ZrTiO4Br4 (C2)

ZrTiO4Br4 was modelled from ZrS2Br2 (C2/m; itself a constructed crystal) by replacing 50% of the Zr by Ti in an ordered pattern, then replacing S by O.

How was it computed?
Our DFT code relaxed the cell in r2SCAN+D3(BJ), with our DFT code's soft PAW datasets, plane waves to 500 eV, Gaussian smearing of 0.02 eV. A copy was also relaxed with the hybrid HSE06+D3(BJ) (our DFT code) and rVV10 (our DFT code).

Computing times, on virtual CPUs of a shared AMD EPYC server
Method | k-points | One run
r2SCAN+D3(BJ) (our DFT code) | 4×4×4 | 63 s on 1 CPU
rVV10 (our DFT code) | 4×4×4 | 37 s on 1 CPU
r2SCANh (VASP) | 3×3×2 | not given
HSE06+D3(BJ) (our DFT code) | 3×3×3 | 77 s on 1 CPU
PBEsol+DMFT (w2dynamics) | 6×6×6 | not given
One run is the wall time to compute the 10-atom cell from scratch, at fixed geometry with those k-points, plus any analysis of its bands, orbitals and charges, which differs between methods. Semilocal runs correct the energies, forces and stresses of HSE06+D3(BJ) (our DFT code) for a coarse k-mesh, and a single run's time leaves them out. DMFT's k-points and times are for primitive cells, which can have fewer atoms, and one run covers its bands and all the iterations of its loop.

The formation energy's elemental references include the Br2 molecule. HSE06+D3(BJ) (our DFT code): In tests on layered crystals, this functional made a layer's own lattice about 1% too small, and put the layers about 3% too close. The HSE06+D3(BJ) k-mesh is coarse, which can put its gap about 0.05 eV off.

What does the calculation predict?
Band gap (eV): r2SCAN+D3(BJ) gives 2.30, HSE06+D3(BJ) gives 3.26, rVV10 gives 1.78
Formation energy (eV/atom): r2SCAN+D3(BJ) gives −1.719, HSE06+D3(BJ) gives −1.611, rVV10 gives −1.658
Volume per atom (Å³): r2SCAN+D3(BJ) gives 22.29, HSE06+D3(BJ) gives 21.40, rVV10 gives 22.36
Bulk modulus (GPa): rVV10 gives 19

In r2SCAN+D3(BJ) the gap is nearly direct; the valence edge is mainly Br p; the conduction edge is mainly Ti d. Dynamical mean-field theory (PBEsol+DMFT in w2dynamics; U = 4.6 eV and J = 0.57 eV on Ti d; a static U of 3 eV on Br p and 8 eV on O p) describes the paramagnet at 600 K. Such results depend on U and J, and a gap is typically 0.6 eV off. The paramagnet is an insulator, whose states are 2% Ti d just below the gap and 80% just above. It has a gap of about 2.1 eV and no large unscreened d moment.

What is known of its stability?
At 0 K, r2SCAN+D3(BJ) finds no imaginary vibration at the zone centre.

Where are the atoms?
The crystal is monoclinic (C2). Its primitive cell in POSCAR format:
ZrTiO4Br4
1.0
3.305 -5.2648 0.0508
3.305 5.2648 0.0508
-2.3687 0 6.3676
O Br Ti Zr
4 4 1 1
Direct
0.0965 0.1092 0.231
0.8908 0.9035 0.769
0.2285 0.2422 0.0992
0.7578 0.7715 0.9008
0.0475 0.4221 0.7533
0.9449 0.5532 0.2389
0.5779 0.9525 0.2467
0.4468 0.0551 0.7611
0.866 0.134 0
0.1434 0.8566 0